Relaxed structures from a DFT study of an adatom of Ge on free-standing monolayer 2H-WSe2

They can include metastable forms and reference structures, such as a clean host or a free molecule. Learned potentials proposed many of the starting structures, and made any amorphous part.

A slab (GeSe72W36, charge -2), relaxed in r2SCAN+rVV10:
109
Lattice="19.7951 0 0 -9.8975 17.143 0 0 0 19" pbc="T T F"
Se 0.003 1.914 6.652
Se 3.292 1.9 6.699
Se 6.599 1.903 6.696
Se 9.898 1.903 6.695
Se 13.206 1.9 6.699
Se 16.494 1.915 6.651
Se -1.649 4.751 6.709
Se 1.648 4.763 6.696
Se 4.948 4.763 6.696
Se 8.248 4.762 6.699
Se 11.549 4.763 6.696
Se 14.849 4.763 6.695
Se -3.296 7.62 6.702
Se -0.002 7.62 6.702
Se 3.298 7.62 6.706
Se 6.598 7.62 6.696
Se 9.899 7.619 6.696
Se 13.199 7.62 6.706
Se -4.946 10.478 6.702
Se -1.649 10.476 6.71
Se 1.648 10.478 6.702
Se 4.948 10.478 6.696
Se 8.248 10.486 6.7
Se 11.549 10.477 6.695
Se -6.607 13.339 6.709
Se -3.299 13.331 6.702
Se 0.001 13.331 6.702
Se 3.309 13.339 6.709
Se 6.592 13.326 6.652
Se 9.905 13.327 6.653
Se -8.238 16.188 6.652
Se -4.949 16.188 6.695
Se -1.649 16.189 6.706
Se 1.65 16.189 6.695
Se 4.94 16.188 6.652
Se 8.249 16.19 6.701
W 0.048 0.027 8.322
W 16.449 0.028 8.321
W 18.145 2.806 8.348
W 8.247 14.231 8.322
W 4.994 14.311 8.348
W 11.504 14.311 8.348
W 6.593 0.003 8.363
W 9.904 0.003 8.363
W 1.625 2.852 8.353
W 4.953 2.859 8.359
W 8.248 2.854 8.362
W 11.544 2.859 8.359
W 14.873 2.852 8.352
W 0.007 5.717 8.364
W 3.3 5.708 8.363
W 6.596 5.716 8.362
W 9.901 5.716 8.362
W 13.197 5.708 8.363
W 16.49 5.717 8.364
W -4.942 8.575 8.369
W -1.649 8.567 8.371
W 1.644 8.575 8.369
W 4.955 8.575 8.364
W 8.248 8.567 8.359
W 11.542 8.575 8.363
W -3.302 11.431 8.371
W 0.004 11.431 8.372
W 3.3 11.422 8.364
W 13.197 11.421 8.364
W 6.591 11.454 8.353
W 9.907 11.453 8.353
W -4.943 14.29 8.364
W -1.649 14.279 8.369
W 1.644 14.29 8.364
W -6.615 17.124 8.353
W 3.317 17.123 8.352
Se -0.006 1.874 10.039
Se 3.287 1.897 10.014
Se 6.596 1.905 10.028
Se 9.901 1.905 10.028
Se 13.211 1.897 10.013
Se 16.503 1.873 10.04
Se -1.649 4.732 10.01
Se 14.851 4.75 10.027
Se 1.646 4.75 10.027
Se 4.949 4.759 10.028
Se 8.249 4.762 10.027
Se 11.549 4.759 10.028
Se -3.298 7.614 10.037
Se 0 7.614 10.037
Se 3.303 7.617 10.026
Se 6.601 7.621 10.028
Se 9.896 7.621 10.028
Se 13.194 7.617 10.025
Se -4.952 10.479 10.037
Se -1.649 10.476 10.035
Se 1.654 10.479 10.037
Se 4.958 10.485 10.027
Se 8.249 10.491 10.014
Se 11.54 10.485 10.027
Se -6.623 13.348 10.011
Se -3.303 13.335 10.037
Se 0.005 13.335 10.037
Se 3.326 13.349 10.01
Se 6.622 13.355 10.041
Se 9.875 13.354 10.038
Se -8.277 16.2 10.039
Se -4.96 16.193 10.027
Se -1.649 16.194 10.025
Se 1.662 16.193 10.027
Se 4.98 16.201 10.039
Se 8.247 16.191 10.039
Ge 8.233 16.197 12.349

A slab (GeSe72W36, charge +2), relaxed in HSE06:
109
Lattice="19.7233 0 0 -9.8616 17.0809 0 0 0 19" pbc="T T F"
Se 9.862 1.89 7.043
Se 8.219 4.737 7.039
Se 11.505 4.737 7.039
Se -3.288 7.58 7.048
Se 3.288 7.58 7.048
Se 6.576 7.584 7.043
Se 9.862 7.584 7.041
Se 13.147 7.584 7.043
Se -1.646 10.43 7.049
Se 1.646 10.43 7.048
Se 0 13.28 7.05
Se 3.286 1.888 7.087
Se 6.571 1.892 7.058
Se 13.153 1.892 7.058
Se 16.437 1.888 7.086
Se -1.647 4.715 7.084
Se 1.647 4.715 7.084
Se 4.932 4.732 7.057
Se 14.792 4.732 7.057
Se 0 7.568 7.059
Se -4.935 10.433 7.051
Se 4.935 10.433 7.051
Se 8.223 10.433 7.061
Se 11.501 10.433 7.061
Se -6.594 13.285 7.09
Se -3.302 13.286 7.064
Se 3.302 13.286 7.064
Se 6.595 13.285 7.09
Se 9.862 13.279 7.091
Se -4.948 16.136 7.089
Se -1.647 16.126 7.051
Se 1.647 16.126 7.051
Se 4.948 16.136 7.089
Se 0 1.856 7.177
Se -8.245 16.138 7.18
Se 8.246 16.138 7.18
W 4.942 2.845 8.738
W 8.223 2.844 8.709
W 11.501 2.844 8.709
W 14.782 2.845 8.738
W 0 5.678 8.739
W 3.298 5.692 8.724
W 6.581 5.687 8.708
W 9.862 5.686 8.703
W 13.142 5.687 8.708
W 16.426 5.692 8.724
W -1.646 8.531 8.713
W 1.646 8.531 8.712
W 4.934 8.531 8.71
W 8.22 8.526 8.711
W 11.503 8.526 8.711
W 14.79 8.531 8.71
W -3.29 11.378 8.715
W 0 11.379 8.71
W 3.29 11.378 8.715
W 6.575 11.367 8.729
W 9.862 11.367 8.742
W 13.149 11.367 8.729
W -4.937 14.23 8.744
W -1.643 14.229 8.716
W 1.644 14.229 8.716
W 4.938 14.23 8.744
W -3.277 17.079 8.727
W 0 17.076 8.71
W 3.277 17.079 8.727
W 3.31 0.031 8.78
W 16.414 0.031 8.78
W 1.689 2.839 8.777
W 18.035 2.839 8.777
W 8.24 14.187 8.783
W 11.483 14.187 8.782
W 9.862 17.072 8.876
Se 3.341 1.922 10.448
Se 6.601 1.899 10.387
Se 9.862 1.894 10.372
Se 13.123 1.899 10.387
Se 16.383 1.922 10.447
Se 8.225 4.741 10.371
Se 11.498 4.741 10.371
Se -1.668 4.775 10.406
Se 1.668 4.775 10.406
Se 4.951 4.756 10.386
Se 14.773 4.756 10.386
Se -3.293 7.595 10.379
Se 0 7.595 10.381
Se 3.293 7.595 10.379
Se 6.577 7.581 10.373
Se 9.862 7.574 10.372
Se 13.147 7.581 10.373
Se -4.923 10.418 10.381
Se -1.641 10.43 10.374
Se 1.642 10.43 10.374
Se 4.923 10.418 10.381
Se 8.212 10.402 10.39
Se 11.512 10.402 10.39
Se -6.553 13.237 10.412
Se 6.553 13.237 10.412
Se -3.276 13.271 10.385
Se 0 13.274 10.376
Se 3.277 13.271 10.385
Se -4.885 16.127 10.41
Se -1.63 16.124 10.381
Se 1.63 16.124 10.381
Se 4.886 16.127 10.41
Se 0 2.033 10.471
Se 9.862 13.215 10.452
Se -8.094 16.053 10.476
Se 8.094 16.053 10.476
Ge 9.862 17.075 11.961

A slab (GeSe72W36, charge +1, net moment 1 μB), relaxed in HSE06:
109
Lattice="19.7233 0 0 -9.8616 17.0809 0 0 0 19" pbc="T T F"
Se 6.586 1.885 6.843
Se 9.872 1.886 6.836
Se 13.159 1.888 6.84
Se 4.942 4.734 6.842
Se 8.23 4.734 6.835
Se 11.516 4.734 6.838
Se 14.802 4.733 6.849
Se -3.28 7.577 6.85
Se 3.295 7.579 6.841
Se 6.585 7.581 6.837
Se 9.873 7.581 6.839
Se 13.158 7.58 6.844
Se -1.64 10.424 6.847
Se 1.648 10.423 6.841
Se 4.94 10.426 6.837
Se 8.23 10.426 6.843
Se 0.003 13.271 6.841
Se 3.295 13.272 6.837
Se 6.588 13.273 6.845
Se -1.637 16.118 6.843
Se 1.652 16.119 6.837
Se 4.942 16.122 6.844
Se 0.008 1.884 6.898
Se 3.303 1.889 6.851
Se 16.446 1.89 6.855
Se -1.64 4.721 6.864
Se 1.653 4.729 6.858
Se 0.005 7.569 6.853
Se -4.926 10.426 6.851
Se 11.515 10.428 6.852
Se -6.578 13.274 6.868
Se -3.289 13.275 6.855
Se 9.875 13.271 6.858
Se -8.211 16.118 6.901
Se -4.925 16.121 6.861
Se 8.234 16.123 6.86
W 3.318 0.016 8.531
W 1.687 2.839 8.529
W 4.95 2.841 8.51
W 8.232 2.838 8.5
W 11.513 2.836 8.5
W 14.795 2.835 8.513
W 18.06 2.835 8.537
W 0.007 5.674 8.522
W 3.302 5.686 8.509
W 6.589 5.684 8.5
W 9.872 5.682 8.499
W 13.155 5.682 8.506
W 16.44 5.683 8.517
W -1.638 8.526 8.511
W 1.653 8.526 8.506
W 4.941 8.529 8.5
W 8.228 8.526 8.501
W 11.513 8.526 8.508
W 14.798 8.526 8.511
W -6.566 11.37 8.52
W -3.281 11.373 8.513
W 0.007 11.374 8.504
W 3.295 11.374 8.499
W 6.583 11.371 8.503
W 9.867 11.369 8.517
W -4.929 14.224 8.526
W -1.636 14.223 8.508
W 1.651 14.221 8.499
W 4.938 14.221 8.502
W 8.228 14.217 8.517
W 11.501 14.196 8.542
W -3.272 17.071 8.511
W 0.01 17.07 8.5
W 3.293 17.07 8.501
W 6.579 17.071 8.515
W 9.851 17.058 8.544
Se 0.028 1.917 10.192
Se 3.33 1.906 10.196
Se 6.599 1.892 10.169
Se 9.873 1.887 10.162
Se 13.146 1.884 10.167
Se 16.415 1.881 10.189
Se -1.648 4.747 10.187
Se 1.667 4.749 10.182
Se 4.953 4.743 10.169
Se 8.231 4.735 10.162
Se 11.51 4.732 10.164
Se 14.791 4.735 10.174
Se -3.282 7.583 10.175
Se 0.01 7.583 10.173
Se 3.301 7.586 10.168
Se 6.585 7.58 10.163
Se 9.868 7.575 10.166
Se 13.154 7.576 10.171
Se -4.919 10.419 10.177
Se -1.633 10.426 10.171
Se 1.653 10.427 10.165
Se 4.937 10.425 10.163
Se 8.219 10.416 10.169
Se 11.511 10.415 10.177
Se 9.851 13.249 10.193
Se -6.559 13.254 10.191
Se -3.274 13.271 10.176
Se 0.011 13.272 10.165
Se 3.293 13.271 10.162
Se 6.573 13.265 10.168
Se -8.174 16.123 10.192
Se -4.9 16.124 10.185
Se -1.625 16.121 10.169
Se 1.651 16.118 10.162
Se 4.927 16.116 10.167
Se 8.195 16.103 10.188
Ge 0.707 0.379 12.165

A slab (GeSe72W36, charge +1, net moment 1 μB), relaxed in HSE06:
109
Lattice="19.7233 0 0 -9.8616 17.0809 0 0 0 19" pbc="T T F"
Se 3.287 1.899 6.847
Se 6.571 1.895 6.841
Se 9.857 1.895 6.836
Se 13.143 1.897 6.841
Se 4.926 4.744 6.841
Se 8.215 4.743 6.834
Se 11.501 4.743 6.838
Se 3.279 7.588 6.841
Se 6.569 7.59 6.836
Se 9.858 7.59 6.838
Se 13.142 7.589 6.845
Se -1.656 10.432 6.847
Se 1.633 10.432 6.841
Se 4.924 10.435 6.837
Se 8.214 10.435 6.841
Se -0.012 13.28 6.841
Se 3.279 13.281 6.837
Se 6.571 13.282 6.844
Se -1.651 16.127 6.841
Se 1.637 16.128 6.837
Se 4.926 16.132 6.844
Se -0.009 1.894 6.895
Se 16.429 1.899 6.855
Se -1.656 4.731 6.865
Se 1.637 4.739 6.857
Se 14.787 4.742 6.85
Se -3.296 7.586 6.85
Se -0.011 7.578 6.853
Se -4.941 10.435 6.85
Se 11.499 10.436 6.85
Se -6.593 13.283 6.865
Se -3.305 13.283 6.853
Se 9.859 13.28 6.855
Se -8.227 16.127 6.896
Se -4.94 16.13 6.857
Se 8.217 16.132 6.858
W 3.302 0.025 8.526
W 6.574 -0.001 8.508
W 16.425 0 8.514
W 1.672 2.848 8.526
W 4.935 2.85 8.507
W 8.216 2.847 8.499
W 11.497 2.845 8.5
W 14.779 2.844 8.514
W 18.044 2.844 8.538
W -0.008 5.682 8.523
W 3.286 5.695 8.508
W 6.573 5.693 8.499
W 9.856 5.691 8.499
W 13.139 5.691 8.507
W 16.425 5.692 8.518
W -1.653 8.536 8.512
W 1.637 8.535 8.506
W 4.925 8.538 8.5
W 8.212 8.536 8.5
W 11.497 8.535 8.507
W 14.783 8.536 8.511
W -3.297 11.382 8.512
W -0.009 11.383 8.505
W 3.279 11.383 8.5
W 6.567 11.381 8.502
W 9.851 11.378 8.514
W 13.141 11.379 8.519
W -4.945 14.234 8.523
W -1.652 14.232 8.506
W 1.635 14.23 8.5
W 4.922 14.23 8.502
W 8.212 14.226 8.515
W 11.485 14.206 8.538
W -0.006 17.079 8.5
W 3.277 17.079 8.502
W 9.836 17.067 8.54
Se 0.014 1.924 10.189
Se 3.314 1.914 10.192
Se 6.583 1.901 10.167
Se 9.856 1.896 10.162
Se 13.13 1.893 10.168
Se 16.4 1.89 10.189
Se 8.215 4.744 10.161
Se 11.494 4.741 10.165
Se 14.775 4.744 10.176
Se -1.663 4.755 10.188
Se 1.652 4.757 10.181
Se 4.937 4.751 10.167
Se -3.298 7.593 10.176
Se -0.006 7.592 10.174
Se 3.286 7.595 10.167
Se 6.569 7.589 10.162
Se 9.852 7.585 10.165
Se 13.138 7.586 10.171
Se -4.936 10.429 10.177
Se -1.649 10.436 10.172
Se 1.637 10.436 10.165
Se 4.921 10.434 10.163
Se 8.203 10.425 10.168
Se 11.495 10.425 10.176
Se -6.575 13.264 10.188
Se -3.29 13.281 10.174
Se -0.006 13.282 10.165
Se 3.277 13.28 10.162
Se 6.558 13.274 10.167
Se 9.836 13.259 10.19
Se -8.189 16.133 10.189
Se -4.917 16.134 10.181
Se -1.642 16.13 10.167
Se 1.634 16.127 10.162
Se 4.912 16.124 10.167
Se 8.18 16.111 10.186
Ge 0.679 0.396 12.166

A slab (GeSe72W36, net moment 2 μB), relaxed in HSE06:
109
Lattice="19.7233 0 0 -9.8616 17.0809 0 0 0 19" pbc="T T F"
Se -0.017 1.905 6.602
Se 3.274 1.905 6.602
Se 6.559 1.898 6.611
Se 9.847 1.898 6.609
Se 13.134 1.898 6.609
Se 16.422 1.898 6.61
Se -1.659 4.747 6.609
Se 1.629 4.744 6.613
Se 4.916 4.747 6.609
Se 8.203 4.746 6.609
Se 11.49 4.745 6.609
Se 14.778 4.746 6.609
Se -3.301 7.592 6.611
Se -0.014 7.592 6.611
Se 3.272 7.592 6.611
Se 6.559 7.592 6.61
Se 9.847 7.592 6.609
Se 13.134 7.592 6.609
Se -4.944 10.438 6.609
Se -1.658 10.439 6.611
Se 1.629 10.439 6.612
Se 4.916 10.439 6.611
Se 8.202 10.438 6.609
Se 11.491 10.439 6.61
Se -6.585 13.281 6.602
Se -3.303 13.286 6.613
Se -0.015 13.285 6.611
Se 3.272 13.285 6.611
Se 6.561 13.286 6.613
Se 9.842 13.281 6.602
Se -8.233 16.133 6.627
Se -4.939 16.131 6.602
Se -1.657 16.132 6.609
Se 1.629 16.132 6.611
Se 4.914 16.132 6.609
Se 8.197 16.131 6.602
W 3.297 0.015 8.265
W 9.847 0.001 8.271
W 13.134 0.001 8.271
W 19.684 0.015 8.264
W 1.629 2.84 8.272
W 4.913 2.85 8.27
W 8.204 2.848 8.27
W 11.49 2.847 8.27
W 14.777 2.848 8.27
W 18.068 2.85 8.27
W -0.016 5.695 8.272
W 3.274 5.695 8.272
W 6.56 5.694 8.271
W 9.847 5.694 8.27
W 13.134 5.694 8.27
W 16.421 5.694 8.271
W -1.658 8.541 8.273
W 1.629 8.541 8.273
W 4.916 8.541 8.272
W 8.204 8.541 8.271
W 11.49 8.54 8.27
W 14.777 8.541 8.271
W -3.303 11.386 8.272
W -0.015 11.388 8.273
W 3.273 11.388 8.273
W 6.56 11.386 8.272
W 9.844 11.389 8.27
W 13.137 11.389 8.27
W -4.952 14.238 8.271
W -1.657 14.236 8.272
W 1.629 14.234 8.272
W 4.915 14.236 8.272
W 8.209 14.238 8.271
W 11.49 14.206 8.264
W -3.302 17.078 8.27
W 6.559 17.078 8.27
Se -0.017 1.899 9.938
Se 3.275 1.9 9.938
Se 6.56 1.899 9.931
Se 9.847 1.899 9.932
Se 13.134 1.899 9.932
Se 16.421 1.899 9.93
Se -1.66 4.746 9.934
Se 1.629 4.742 9.931
Se 4.917 4.746 9.933
Se 8.204 4.745 9.932
Se 11.49 4.745 9.932
Se 14.777 4.745 9.932
Se -3.303 7.592 9.933
Se -0.015 7.592 9.935
Se 3.273 7.592 9.935
Se 6.56 7.592 9.933
Se 9.847 7.592 9.932
Se 13.134 7.592 9.932
Se -4.946 10.438 9.933
Se -1.659 10.439 9.934
Se 1.629 10.439 9.934
Se 4.917 10.439 9.934
Se 8.204 10.438 9.933
Se 11.49 10.439 9.93
Se -6.59 13.283 9.937
Se -3.305 13.287 9.931
Se -0.015 13.286 9.934
Se 3.273 13.286 9.934
Se 6.562 13.287 9.931
Se 9.847 13.283 9.937
Se -8.233 16.132 9.898
Se -4.943 16.134 9.937
Se -1.657 16.133 9.933
Se 1.629 16.133 9.933
Se 4.915 16.133 9.933
Se 8.201 16.134 9.937
Ge -8.248 16.132 12.398

A slab (GeSe72W36, charge -1, net moment 1 μB), relaxed in HSE06:
109
Lattice="19.7233 0 0 -9.8616 17.0809 0 0 0 19" pbc="T T F"
Se 0.006 1.907 6.645
Se 16.431 1.907 6.645
Se 6.57 13.288 6.643
Se 9.867 13.288 6.642
Se -8.189 16.117 6.614
Se 4.903 16.117 6.615
Se 3.292 1.893 6.653
Se 6.577 1.894 6.654
Se 9.86 1.894 6.655
Se 13.146 1.893 6.653
Se -1.643 4.741 6.656
Se 1.647 4.745 6.654
Se 4.932 4.742 6.653
Se 8.219 4.744 6.655
Se 11.506 4.742 6.653
Se 14.791 4.745 6.654
Se -3.286 7.592 6.655
Se 0 7.592 6.655
Se 3.288 7.593 6.655
Se 6.574 7.592 6.651
Se 9.863 7.592 6.651
Se 13.15 7.593 6.655
Se -4.928 10.437 6.655
Se -1.643 10.437 6.659
Se 1.643 10.437 6.655
Se 4.929 10.439 6.653
Se 8.219 10.444 6.657
Se 11.509 10.439 6.653
Se -6.573 13.285 6.66
Se -3.285 13.282 6.656
Se 0 13.283 6.656
Se 3.287 13.285 6.66
Se -4.928 16.13 6.66
Se -1.643 16.127 6.657
Se 1.642 16.13 6.66
Se 8.219 16.155 6.697
W 0.103 0.005 8.3
W 16.335 0.006 8.301
W 1.649 2.846 8.311
W 4.935 2.843 8.314
W 8.219 2.845 8.315
W 11.502 2.843 8.314
W 14.789 2.846 8.311
W 18.08 2.841 8.311
W -3.285 5.695 8.315
W -0.001 5.695 8.315
W 3.292 5.694 8.314
W 6.573 5.695 8.313
W 9.864 5.695 8.313
W 13.146 5.694 8.314
W -4.93 8.541 8.316
W -1.643 8.539 8.317
W 1.644 8.541 8.316
W 4.933 8.541 8.314
W 8.219 8.538 8.312
W 11.504 8.541 8.314
W -6.571 11.384 8.316
W -3.289 11.386 8.318
W 0.003 11.386 8.318
W 3.285 11.384 8.316
W 6.568 11.397 8.312
W 9.87 11.397 8.311
W -8.223 14.247 8.314
W -4.925 14.231 8.318
W -1.643 14.229 8.319
W 1.639 14.231 8.318
W 4.937 14.247 8.314
W 8.219 14.199 8.308
W -6.586 17.067 8.314
W -3.281 17.079 8.317
W -0.005 17.079 8.317
W 3.3 17.067 8.314
Se 8.219 16.153 9.921
Se 0.009 1.896 9.973
Se 3.29 1.895 9.974
Se 6.576 1.896 9.977
Se 9.861 1.896 9.977
Se 13.148 1.895 9.974
Se 16.428 1.896 9.973
Se -1.643 4.737 9.972
Se 1.647 4.742 9.973
Se 4.932 4.742 9.974
Se 8.219 4.745 9.973
Se 11.506 4.742 9.974
Se 14.79 4.742 9.973
Se -3.287 7.589 9.978
Se 0.001 7.589 9.978
Se 3.29 7.591 9.975
Se 6.576 7.593 9.974
Se 9.862 7.593 9.974
Se 13.148 7.591 9.975
Se -4.931 10.436 9.979
Se -1.643 10.436 9.978
Se 1.645 10.436 9.979
Se 4.932 10.44 9.975
Se 8.219 10.444 9.966
Se 11.506 10.44 9.975
Se -6.578 13.286 9.973
Se -3.287 13.283 9.981
Se 0.001 13.283 9.981
Se 3.292 13.287 9.973
Se 6.577 13.289 9.982
Se 9.861 13.289 9.982
Se -8.206 16.12 10.011
Se -4.932 16.132 9.974
Se -1.643 16.128 9.98
Se 1.646 16.132 9.974
Se 4.92 16.121 10.011
Ge 8.217 16.045 12.386

A slab (GeSe72W36, net moment 2 μB), relaxed in HSE06:
109
Lattice="19.7233 0 0 -9.8616 17.0809 0 0 0 19" pbc="T T F"
Se 0.001 1.904 6.601
Se 3.286 1.898 6.608
Se 6.574 1.898 6.604
Se 9.862 1.898 6.605
Se 13.15 1.898 6.608
Se 16.435 1.904 6.601
Se -1.644 4.742 6.613
Se 1.644 4.745 6.608
Se 4.931 4.744 6.606
Se 8.218 4.744 6.606
Se 11.506 4.744 6.606
Se 14.792 4.745 6.608
Se -3.287 7.59 6.608
Se 0 7.59 6.608
Se 3.287 7.59 6.607
Se 6.574 7.591 6.606
Se 9.862 7.591 6.606
Se 13.149 7.59 6.608
Se -4.931 10.437 6.606
Se -1.644 10.436 6.607
Se 1.644 10.437 6.606
Se 4.93 10.436 6.605
Se 8.218 10.438 6.607
Se 11.506 10.436 6.606
Se -6.577 13.285 6.609
Se -3.288 13.283 6.605
Se 0.001 13.283 6.605
Se 3.289 13.285 6.608
Se 6.571 13.281 6.599
Se 9.865 13.281 6.599
Se -8.213 16.131 6.6
Se -4.93 16.131 6.604
Se -1.644 16.131 6.605
Se 1.642 16.131 6.604
Se 4.926 16.131 6.599
Se 8.218 16.132 6.625
W 0.023 0.014 8.263
W 6.574 0 8.266
W 9.862 0 8.266
W 16.413 0.014 8.263
W 1.641 2.848 8.269
W 4.932 2.847 8.267
W 8.218 2.846 8.266
W 11.504 2.847 8.267
W 14.795 2.848 8.269
W 18.08 2.839 8.271
W 0.002 5.693 8.271
W 3.288 5.692 8.269
W 6.574 5.693 8.267
W 9.862 5.693 8.267
W 13.148 5.692 8.269
W 16.434 5.693 8.271
W -4.93 8.54 8.269
W -1.644 8.539 8.269
W 1.643 8.54 8.269
W 4.931 8.54 8.268
W 8.218 8.539 8.267
W 11.505 8.54 8.268
W -3.288 11.386 8.267
W 0.001 11.386 8.267
W 3.288 11.385 8.267
W 6.571 11.388 8.267
W 9.865 11.388 8.267
W 13.148 11.385 8.268
W -4.93 14.234 8.267
W -1.644 14.232 8.266
W 1.643 14.235 8.266
W 4.937 14.237 8.268
W 8.218 14.207 8.263
W 11.499 14.237 8.268
W -6.573 17.077 8.267
W 3.286 17.077 8.267
Se 0.003 1.898 9.937
Se 3.289 1.897 9.928
Se 6.575 1.897 9.928
Se 9.861 1.897 9.928
Se 13.148 1.897 9.928
Se 16.434 1.898 9.937
Se -1.644 4.741 9.93
Se 1.645 4.745 9.932
Se 4.932 4.744 9.929
Se 8.218 4.744 9.928
Se 11.504 4.744 9.93
Se 14.791 4.744 9.932
Se -3.287 7.591 9.932
Se 0 7.591 9.932
Se 3.288 7.591 9.929
Se 6.575 7.591 9.929
Se 9.861 7.591 9.929
Se 13.148 7.591 9.93
Se -4.931 10.438 9.93
Se -1.644 10.438 9.929
Se 1.644 10.438 9.929
Se 4.931 10.437 9.929
Se 8.218 10.438 9.927
Se 11.505 10.437 9.93
Se -6.576 13.286 9.927
Se -3.287 13.284 9.928
Se 0 13.284 9.928
Se 3.289 13.286 9.926
Se 6.575 13.282 9.934
Se 9.861 13.282 9.934
Se -8.216 16.133 9.935
Se -4.929 16.131 9.929
Se -1.644 16.131 9.927
Se 1.642 16.131 9.929
Se 4.929 16.133 9.935
Se 8.218 16.132 9.897
Ge 8.22 16.148 12.401

A slab (GeSe72W36, charge +2), relaxed in rev-vdW-DF2:
109
Lattice="19.8263 0 0 -9.9132 17.1701 0 0 0 19" pbc="T T F"
Se 6.604 1.911 7.031
Se 9.913 1.909 7.015
Se 13.221 1.911 7.03
Se 4.957 4.764 7.031
Se 8.261 4.769 7.012
Se 11.564 4.77 7.012
Se 14.868 4.764 7.031
Se -3.306 7.626 7.023
Se -0.001 7.613 7.036
Se 3.304 7.626 7.024
Se 6.609 7.63 7.016
Se 9.912 7.63 7.012
Se 13.215 7.63 7.015
Se -4.962 10.494 7.023
Se -1.655 10.491 7.022
Se 1.654 10.491 7.022
Se 4.96 10.494 7.023
Se 8.265 10.493 7.031
Se 11.559 10.494 7.031
Se -3.319 13.362 7.035
Se -0.001 13.357 7.022
Se 3.318 13.363 7.036
Se -1.656 16.219 7.022
Se 1.655 16.219 7.023
Se 3.304 1.907 7.057
Se 16.522 1.908 7.057
Se -1.657 4.749 7.059
Se 1.655 4.749 7.06
Se -6.629 13.362 7.059
Se 6.627 13.361 7.059
Se 9.911 13.353 7.056
Se -4.974 16.229 7.059
Se 4.973 16.229 7.06
Se 0 1.877 7.153
Se -8.289 16.231 7.15
Se 8.287 16.231 7.152
W 6.619 0.007 8.718
W 9.913 0.004 8.702
W 13.206 0.008 8.718
W 4.967 2.868 8.732
W 8.266 2.867 8.701
W 11.56 2.867 8.701
W 14.858 2.868 8.732
W -0.001 5.713 8.736
W 3.316 5.728 8.719
W 6.616 5.724 8.702
W 9.912 5.723 8.695
W 13.209 5.725 8.701
W 16.508 5.729 8.719
W -1.657 8.582 8.707
W 1.655 8.582 8.708
W 4.96 8.582 8.703
W 8.262 8.577 8.702
W 11.562 8.577 8.702
W 14.865 8.583 8.702
W -3.309 11.445 8.707
W -0.001 11.446 8.702
W 3.307 11.445 8.707
W 6.609 11.432 8.719
W 9.912 11.433 8.732
W 13.215 11.433 8.719
W -4.965 14.313 8.734
W -1.653 14.312 8.706
W 1.651 14.312 8.707
W 4.964 14.313 8.735
W 3.328 0.042 8.769
W 16.497 0.042 8.77
W 1.7 2.862 8.77
W 18.124 2.862 8.771
W 8.284 14.265 8.77
W 11.54 14.266 8.769
W 0 -0.001 8.869
Se 6.635 1.917 10.4
Se 9.913 1.911 10.385
Se 13.19 1.917 10.4
Se -1.68 4.807 10.422
Se 1.677 4.807 10.422
Se 4.978 4.788 10.401
Se 8.268 4.773 10.384
Se 11.557 4.773 10.384
Se 14.847 4.788 10.4
Se -3.313 7.642 10.393
Se -0.001 7.642 10.396
Se 3.311 7.642 10.393
Se 6.612 7.628 10.386
Se 9.912 7.622 10.384
Se 13.213 7.629 10.385
Se -4.951 10.481 10.393
Se -1.652 10.493 10.387
Se 1.65 10.493 10.387
Se 4.949 10.48 10.393
Se 8.255 10.464 10.4
Se 11.57 10.464 10.401
Se -6.59 13.314 10.42
Se -3.296 13.349 10.395
Se 3.294 13.349 10.396
Se 6.588 13.312 10.422
Se -0.001 13.353 10.387
Se -4.912 16.219 10.42
Se -1.64 16.216 10.392
Se 1.638 16.216 10.392
Se 4.911 16.219 10.42
Se 3.358 1.937 10.463
Se 16.467 1.939 10.463
Se -0.001 2.057 10.48
Se 9.912 13.293 10.463
Se -8.131 16.14 10.478
Se 8.13 16.141 10.479
Ge -0.001 -0.001 11.988
